Relaxed surfaces of Ge2Mn (I4/mcm)

Miller indices refer to the conventional cell with roughly a = 6.0 Å, c = 5.1 Å. A slab's termination, or an adsorbate's site, needn't be the most stable one. Unless it was free, the lattice is the bulk crystal's, which may come from another functional.

A (101) slab (24 Ge and 12 Mn atoms), relaxed in r2SCAN:
36
Lattice="4.9437 0 0 2.3739 9.5488 0 0 0 24.6567" pbc="T T F"
Ge 1.85 0.22 7.301
Ge 5.508 4.994 7.301
Mn 4.291 0.576 7.394
Mn 3.007 5.35 7.394
Ge 3.097 2.839 7.699
Ge 6.756 7.613 7.699
Ge 0.722 2.276 8.89
Ge 4.38 7.05 8.89
Mn 4.276 4.361 9.477
Mn 2.991 9.135 9.477
Ge 3.123 0.248 9.792
Ge 1.838 5.022 9.792
Ge 3.097 2.612 10.919
Ge 6.756 7.386 10.919
Mn 5.578 3.296 11.361
Mn 4.293 8.071 11.361
Ge 0.557 0.746 11.718
Ge 4.216 5.52 11.718
Ge 3.297 0.09 12.938
Ge 2.013 4.865 12.938
Mn 1.936 2.314 13.296
Mn 5.594 7.088 13.296
Ge 4.416 2.998 13.738
Ge 3.132 7.773 13.738
Ge 0.732 0.588 14.865
Ge 4.391 5.362 14.865
Mn 3.238 1.249 15.179
Mn 1.953 6.024 15.179
Ge 1.848 3.334 15.766
Ge 5.507 8.109 15.766
Ge 4.416 2.772 16.958
Ge 3.131 7.546 16.958
Mn 4.507 0.26 17.263
Mn 3.222 5.034 17.263
Ge 2.005 0.616 17.356
Ge 5.664 5.39 17.356

A (110) slab (16 Ge and 8 Mn atoms, net moment 1.6 μB), relaxed in r2SCAN with the first 12 atoms held:
24
Lattice="4.9437 0 0 -2.3739 4.3364 0 0 0 29.9584" pbc="T T F"
Ge 3.114 1.084 11.394
Mn 0.642 1.084 12.184
Mn 1.927 3.252 12.184
Ge -0.544 3.252 12.975
Ge 4.234 0.42 14.311
Ge 1.994 1.748 14.311
Ge -0.544 3.252 15.647
Mn 0.642 1.084 16.438
Mn 1.927 3.252 16.438
Ge 3.114 1.084 17.228
Ge 0.576 2.589 18.565
Ge -1.665 3.916 18.565
Ge -0.544 3.252 7.229
Mn 0.642 1.084 7.99
Mn 1.927 3.252 7.99
Ge 3.114 1.084 8.52
Ge 0.558 2.599 10.095
Ge -1.647 3.906 10.095
Ge 3.114 1.084 19.94
Mn 0.642 1.084 20.685
Mn 1.927 3.252 20.685
Ge -0.544 3.252 21.306
Ge 4.309 0.376 22.846
Ge 1.919 1.792 22.846

A (312) slab (32 Ge and 16 Mn atoms), relaxed in r2SCAN:
48
Lattice="4.9437 0 0 -0.1959 12.1488 0 0 0 26.4265" pbc="T T F"
Mn 0.402 11.575 7.122
Ge 2.848 11.923 7.461
Ge 0.042 1.717 7.673
Ge 1.568 7.412 8.319
Ge 4.237 9.534 8.256
Mn 4.176 3.861 8.609
Mn 1.737 9.909 8.693
Ge 1.718 4.195 9.129
Ge 4.262 6.285 9.112
Ge 2.955 1.689 9.48
Ge 0.388 11.822 9.782
Mn 3.035 8.296 10.121
Mn 0.522 2.184 10.243
Ge 3.093 10.87 10.635
Ge 0.581 8.781 10.757
Ge 1.783 6.15 10.968
Ge 4.2 4.201 11.259
Mn 1.954 0.67 11.712
Mn 4.268 6.738 11.685
Ge 1.939 3.276 12.095
Ge 4.402 1.206 12.329
Ge 0.566 10.677 12.649
Ge 2.951 8.686 12.744
Mn 0.625 5.211 13.204
Mn 3.034 11.23 13.221
Ge 0.708 7.755 13.681
Ge 3.094 5.764 13.777
Ge 4.397 3.086 14.097
Ge 1.916 1.017 14.33
Mn 1.902 3.622 14.713
Mn 4.335 9.703 14.74
Ge 4.599 0.091 15.166
Ge 1.876 10.291 15.457
Ge 3.078 7.66 15.668
Ge 0.566 5.571 15.79
Mn 3.333 2.108 16.182
Mn 0.624 8.145 16.304
Ge 3.271 4.619 16.644
Ge 0.9 2.603 16.945
Ge 2.137 0.097 17.296
Ge 4.34 10.156 17.313
Mn 1.923 6.532 17.732
Mn 4.622 0.431 17.816
Ge 2.091 9.029 18.106
Ge 4.365 6.908 18.169
Ge 3.814 2.576 18.753
Ge 0.811 4.518 18.964
Mn 3.258 4.867 19.304

A (112) slab (24 Ge and 12 Mn atoms), relaxed in r2SCAN:
36
Lattice="4.9437 0 0 0 8.5073 0 0 0 26.4487" pbc="T T F"
Ge 3.081 2.128 7.287
Mn 4.343 4.312 7.714
Mn 4.343 8.45 7.714
Ge 1.9 4.991 7.791
Ge 1.9 7.77 7.791
Ge 0.749 2.127 8.422
Ge 4.262 6.381 9.294
Ge 3.1 0.745 9.877
Ge 3.1 3.509 9.877
Mn 0.638 0.01 9.976
Mn 0.638 4.244 9.976
Ge 1.956 6.381 10.498
Ge 0.537 2.127 11.404
Mn 1.919 0.011 12.144
Mn 1.919 4.243 12.144
Ge 4.414 5.061 12.123
Ge 4.414 7.7 12.123
Ge 3.331 2.127 12.839
Ge 1.809 6.381 13.61
Ge 0.725 0.807 14.326
Ge 0.725 3.446 14.326
Mn 3.22 4.264 14.304
Mn 3.22 8.497 14.304
Ge 4.602 6.38 15.044
Ge 3.183 2.127 15.95
Mn 4.502 4.263 16.473
Mn 4.502 8.497 16.473
Ge 2.04 4.998 16.572
Ge 2.04 7.762 16.572
Ge 0.877 2.127 17.154
Ge 4.391 6.38 18.027
Mn 0.797 0.058 18.734
Ge 3.24 0.738 18.657
Ge 3.239 3.516 18.657
Mn 0.797 4.195 18.734
Ge 2.058 6.38 19.161
